Relaxed structures: C2221 BaNb2O6(021) on P-4m2 Si3Ge(110) [diamond structure (100)]

1 cell of BaNb2O6(021) on 3 of Si3Ge(110), with [100] along [1-1-1]; the film is strained by +0.1% and −2.9% in the plane and +1.6% along its normal. The learned potential PET-MAD placed the film on the substrate, for up to three pairs of terminations. DFT then relaxed up to 6 Å on each side of the interface, with the rest of the substrate held and the rest of the film rigid, and the same atoms of each slab alone.

The interface (16 Ba, 27 Ge, 12 H, 32 Nb, 96 O and 81 Si atoms), relaxed in r2SCAN+rVV10:
264
Lattice="5.4703 5.496 0 -10.9406 5.496 0 0 0 61.44" pbc="T T F"
H -0.571 2.248 6.586
H -7.76 6.045 6.591
H -2.29 6.045 6.591
H 3.181 6.045 6.591
H -6.041 7.744 6.586
H -0.571 7.744 6.586
Si -1.432 1.404 7.458
Si -6.902 6.9 7.458
Si -1.432 6.9 7.458
H -4.695 4.768 7.837
H 0.775 4.768 7.837
H -4.695 10.264 7.837
H -3.507 3.562 7.972
H 1.963 3.562 7.972
H -3.507 9.058 7.972
Ge -0.071 0.074 8.82
Ge -5.541 5.57 8.82
Ge -0.071 5.57 8.82
Si -2.695 2.713 8.878
Si -8.165 8.209 8.878
Si -2.695 8.209 8.878
Si 1.348 1.402 10.192
Si -6.815 4.102 10.192
Si -1.345 4.102 10.192
Si -4.122 6.898 10.192
Si 1.348 6.898 10.192
Si -6.815 9.598 10.192
Si -5.463 2.755 11.572
Si 0.007 2.755 11.572
Ge -8.211 5.493 11.556
Ge -2.741 5.493 11.556
Ge 2.729 5.493 11.556
Si -5.463 8.251 11.572
Si -1.372 1.408 12.927
Si -4.097 4.09 12.937
Si 1.374 4.09 12.937
Si -6.842 6.904 12.927
Si -1.372 6.904 12.927
Si -4.097 9.586 12.937
Ge 0 0 14.3
Si -2.735 2.748 14.3
Si 2.735 2.748 14.3
Ge -5.47 5.496 14.3
Ge 0 5.496 14.3
Si -2.735 8.244 14.3
Si 1.368 1.401 15.668
Si -6.838 4.095 15.668
Si -1.368 4.095 15.668
Si -4.103 6.897 15.668
Si 1.368 6.897 15.668
Si -6.838 9.591 15.668
Si -5.47 2.748 17.035
Si 0 2.748 17.035
Ge -8.205 5.496 17.035
Ge -2.735 5.496 17.035
Ge 2.735 5.496 17.035
Si -5.47 8.244 17.035
Si -1.368 1.401 18.403
Si -4.103 4.095 18.403
Si 1.368 4.095 18.403
Si -6.838 6.897 18.403
Si -1.368 6.897 18.403
Si -4.103 9.591 18.403
Ge 0 0 19.77
Si -2.735 2.748 19.77
Si 2.735 2.748 19.77
Ge -5.47 5.496 19.77
Ge 0 5.496 19.77
Si -2.735 8.244 19.77
Si 1.368 1.401 21.138
Si -6.838 4.095 21.138
Si -1.368 4.095 21.138
Si -4.103 6.897 21.138
Si 1.368 6.897 21.138
Si -6.838 9.591 21.138
Si -5.47 2.748 22.506
Si 0 2.748 22.506
Ge -8.205 5.496 22.506
Ge -2.735 5.496 22.506
Ge 2.735 5.496 22.506
Si -5.47 8.244 22.506
Si -1.368 1.401 23.873
Si -4.103 4.095 23.873
Si 1.368 4.095 23.873
Si -6.838 6.897 23.873
Si -1.368 6.897 23.873
Si -4.103 9.591 23.873
Ge 0 0 25.241
Si -2.735 2.748 25.241
Si 2.735 2.748 25.241
Ge -5.47 5.496 25.241
Ge 0 5.496 25.241
Si -2.735 8.244 25.241
Si 1.358 1.425 26.576
Si -6.848 4.076 26.617
Si -1.386 4.105 26.637
Si 1.434 6.838 26.599
Si -4.105 6.925 26.633
Si -6.828 9.568 26.663
Ge -8.268 5.489 27.935
Si 0.033 8.167 27.902
Si 0.023 2.763 27.969
Ge -2.742 5.54 28.021
Ge 2.75 5.456 28.077
Si -5.46 8.218 28.078
Si -4.19 4.091 29.295
Si -1.23 1.359 29.38
Si -1.218 6.827 29.4
Si -6.946 6.858 29.363
Si -4.182 9.711 29.44
Si 1.335 4.047 29.474
Si -2.28 8.675 30.382
Si -2.623 2.884 30.481
Ge -5.938 5.044 30.636
Si -8.516 7.841 30.825
Ge 0.365 5.73 30.989
Ge 0.166 0.207 31.087
Si 3.794 4.104 31.46
Si -1.697 4.682 31.675
Si -6.826 3.605 32.428
O -2.6 4.999 33.032
O -0.228 7.975 32.999
O 3.431 4.21 33.076
Ba -2.921 2.08 33.509
Ba -7.124 6.491 34.005
O 4.415 5.978 34.728
O -4.416 3.91 34.843
Nb -3.289 5.61 34.833
O -2.168 7.135 34.76
O 1.968 2.733 34.907
O -0.762 3.188 34.933
O 1.587 5.591 34.867
Nb -0.642 8.376 34.879
Nb 3.099 4.326 34.959
Nb 0.362 1.548 35.264
O -9.307 5.621 35.546
O -4.79 6.516 35.465
O -6.302 8.773 35.576
O -6.884 4.322 35.859
O -2.845 2.226 36.412
O -2.53 5.056 36.519
O -0.116 7.394 36.538
Nb 1.502 6.236 36.735
Nb -1.25 3.575 36.761
O 2.907 4.845 36.925
Nb -8.335 4.836 37.048
O -7.177 6.651 37.026
Nb -5.624 7.724 37.03
O -3.791 8.696 37.047
O 0.003 1.877 37.057
O 0.162 4.693 37.214
Ba -4.591 3.984 38.128
O -1.721 3.2 38.627
O -7.187 4.213 38.645
O -9.307 5.655 38.57
O -4.829 6.631 38.63
O 1.655 6.568 38.649
O -6.243 8.764 38.559
Ba 1.993 2.909 38.691
Ba -2.083 6.993 38.663
Ba 4.519 5.841 39.184
O -0.333 5.223 40.046
Nb -8.319 4.795 40.154
O -3.124 4.897 40.211
O -7.252 6.658 40.16
Nb -5.65 7.571 40.179
O -0.038 8.024 40.231
O -3.791 8.701 40.168
Nb -1.446 3.8 40.466
Nb 1.281 6.524 40.54
O 0.018 2.539 40.797
O 2.316 4.866 40.796
O -2.733 2.127 40.887
O -9.628 5.661 41.297
O -6.22 9.081 41.29
O -2.2 7.083 41.684
O -7.263 4.369 41.778
O -4.96 6.67 41.784
Nb -3.301 5.637 42.043
Nb -0.544 8.401 42.107
O -1.797 4.321 42.343
Nb 0.458 1.499 42.418
O 2.293 2.575 42.42
Nb 3.232 4.175 42.394
O 4.332 6.035 42.412
O 0.558 6.717 42.368
O -4.579 3.997 42.526
Ba -3.983 8.884 43.394
Ba -2.863 2.258 43.931
O -0.155 2.628 43.921
O 2.235 5 43.897
O -9.677 6.012 44.03
O -3.254 5.993 43.96
Ba -6.952 6.374 43.985
O -1.13 8.117 43.957
O -6.569 9.112 44.004
Ba -0.359 5.246 44.528
O -5.212 4.628 45.391
Nb 0.412 1.48 45.524
O 2.271 2.611 45.513
Nb 3.214 4.201 45.498
O 4.281 6.063 45.504
O -8.002 4.302 45.556
O -4.917 7.43 45.576
Nb -6.324 3.205 45.811
Nb -3.597 5.929 45.884
O -2.563 4.271 46.14
O 0.61 7.44 46.141
O -2.141 7.028 46.231
O -0.157 2.99 46.634
O 1.905 5.066 46.641
O -7.078 6.488 47.029
O -9.838 6.075 47.128
O -6.671 9.27 47.122
Nb -8.18 5.042 47.387
Nb -5.422 7.806 47.451
Nb -1.647 3.58 47.738
O -6.676 3.726 47.688
O -4.32 6.122 47.712
O -2.585 1.981 47.764
O -0.546 5.44 47.756
Nb 1.05 6.401 47.763
O -3.987 8.898 47.871
Ba 2.08 2.793 48.738
Ba 4.603 5.692 49.241
O -0.481 2.951 49.325
O -2.598 4.366 49.325
O 1.91 5.345 49.323
O -8.138 5.408 49.266
Ba -2.248 7.133 49.258
O -6.042 7.561 49.264
O 0.519 7.472 49.356
Ba -5.247 4.705 49.749
O -0.52 5.378 50.834
O -4.617 9.501 50.756
O 1.138 1.212 50.87
O -2.496 1.912 50.901
Nb -1.572 3.528 50.869
Nb 1.112 6.207 50.888
O 3.573 3.684 50.993
Nb -8.401 5.114 51.173
Nb -5.839 8.117 51.168
O -1.869 9.029 51.228
O -4.262 6.796 51.294
O -7.012 6.365 51.474
O -0.355 3.018 52.326
O -2.695 4.226 52.348
O 1.969 5.222 52.281
O 0.69 7.483 52.406
O -5.301 4.632 52.532
Nb 0.703 1.449 52.651
Nb -3.589 5.859 52.838
O -2.016 6.921 52.86
Nb -0.836 8.5 52.901
O -0.767 0.402 53.016
O -8.998 5.378 52.987
O -6.103 8.44 53.127
Nb 3.22 4.057 53.229
O 2.081 2.523 53.614
Ba -2.691 1.915 53.824
Ba -6.77 6.132 54.356
O -4.217 6.135 54.484
O -6.582 3.488 54.587
O 3.07 4.897 54.782

The strained slab of C2221 BaNb2O6(021) alone (16 Ba, 32 Nb and 96 O atoms), relaxed in r2SCAN+rVV10:
144
Lattice="5.4703 5.496 0 -10.9406 5.496 0 0 0 35.84" pbc="T T F"
O 3.566 3.663 7.062
O -3.22 5.114 7.292
O -0.093 7.925 7.399
Ba -2.99 2.464 7.506
Ba -7.15 6.58 8.067
O -0.93 0.552 8.267
Nb 3.398 4.479 8.614
O 1.807 5.628 8.724
O 1.895 2.686 8.833
O -0.818 3.225 8.928
Nb -3.469 5.6 8.982
O -2.308 7.179 9.011
Nb -0.704 8.216 9.048
Nb 0.412 1.65 9.224
O -4.478 3.942 9.339
O -9.42 5.591 9.538
O -5.007 6.585 9.473
O -7.086 4.351 9.593
O -6.295 8.847 9.59
O -2.758 2.19 10.392
O -0.058 7.238 10.564
O -2.455 5.056 10.668
Nb 1.695 6.132 10.665
Nb -1.209 3.622 10.775
O 3.039 4.867 10.91
O 0.021 1.871 11.018
Nb -8.402 4.787 10.989
O -7.278 6.694 10.975
Nb -5.706 7.706 11.018
O -3.838 8.68 11.043
O 0.309 4.602 11.162
Ba -4.524 3.878 12.115
O -7.19 4.2 12.544
O -9.306 5.62 12.545
Ba 1.996 2.903 12.649
O -1.674 3.142 12.612
O 1.682 6.53 12.616
O -4.85 6.609 12.568
Ba -2.064 6.963 12.635
O -6.256 8.742 12.579
Ba 4.548 5.807 13.148
O -0.305 5.189 14.011
Nb -8.29 4.761 14.118
O -7.223 6.624 14.124
Nb -5.622 7.537 14.144
O -3.762 8.668 14.133
O -3.095 4.863 14.176
O -0.009 7.99 14.196
Nb -1.418 3.766 14.431
Nb 1.309 6.49 14.504
O 0.047 2.505 14.761
O 2.344 4.832 14.76
O -2.704 2.093 14.851
O -9.599 5.627 15.261
O -6.191 9.047 15.254
O -2.171 7.049 15.649
O -7.234 4.335 15.743
O -4.931 6.636 15.748
Nb -3.272 5.603 16.007
Nb -0.515 8.367 16.071
O -1.769 4.287 16.308
O 0.587 6.683 16.332
Nb 0.487 1.465 16.383
O 2.322 2.541 16.384
Nb 3.26 4.141 16.358
O 4.361 6.001 16.376
O -4.551 3.963 16.491
Ba -3.954 8.85 17.358
Ba -2.834 2.224 17.895
O -0.126 2.594 17.886
O 2.263 4.966 17.861
O -3.225 5.959 17.925
Ba -6.923 6.34 17.95
O -1.101 8.083 17.922
O -9.648 5.978 17.995
O -6.541 9.078 17.968
Ba -0.33 5.212 18.493
O -5.183 4.594 19.355
Nb 0.441 1.446 19.488
O 2.3 2.577 19.477
Nb 3.242 4.167 19.463
O -7.973 4.268 19.52
O 4.31 6.029 19.469
O -4.888 7.396 19.54
Nb -6.296 3.171 19.775
Nb -3.569 5.895 19.849
O -2.534 4.237 20.105
O 0.639 7.406 20.106
O -2.112 6.994 20.196
O -0.128 2.957 20.599
O 1.934 5.032 20.606
O -7.049 6.454 20.993
O -9.809 6.041 21.093
O -6.642 9.236 21.087
Nb -8.151 5.008 21.352
Nb -5.394 7.772 21.416
O -2.556 1.947 21.729
Nb -1.618 3.546 21.703
O -6.647 3.692 21.652
O -0.518 5.406 21.721
O -4.292 6.089 21.677
Nb 1.079 6.367 21.727
O -3.958 8.864 21.835
Ba 2.109 2.759 22.702
O -8.109 5.374 23.231
Ba 4.631 5.658 23.205
Ba -2.219 7.099 23.222
O -6.013 7.527 23.229
O -0.452 2.917 23.29
O -2.569 4.332 23.29
O 1.938 5.311 23.287
O 0.548 7.438 23.32
Ba -5.218 4.671 23.714
O -4.588 9.467 24.721
O 1.167 1.178 24.835
Nb -1.543 3.494 24.833
O -0.491 5.344 24.799
O -2.467 1.878 24.866
Nb 1.14 6.173 24.852
O 3.602 3.65 24.958
Nb -8.372 5.08 25.137
Nb -5.81 8.084 25.133
O -1.84 8.995 25.192
O -4.233 6.762 25.258
O -6.983 6.331 25.438
O 1.998 5.188 26.245
O -0.327 2.984 26.29
O -2.666 4.192 26.313
O 0.719 7.449 26.37
O -5.273 4.598 26.496
Nb 0.732 1.415 26.616
Nb -3.56 5.825 26.803
O -1.987 6.888 26.825
Nb -0.807 8.466 26.865
O -8.969 5.344 26.951
O 4.732 5.864 26.981
O -6.074 8.406 27.091
Nb 3.249 4.023 27.194
O 2.11 2.489 27.578
Ba -2.662 1.881 27.789
Ba -6.741 6.098 28.32
O -4.189 6.101 28.448
O -6.554 3.454 28.551
O 3.099 4.863 28.747
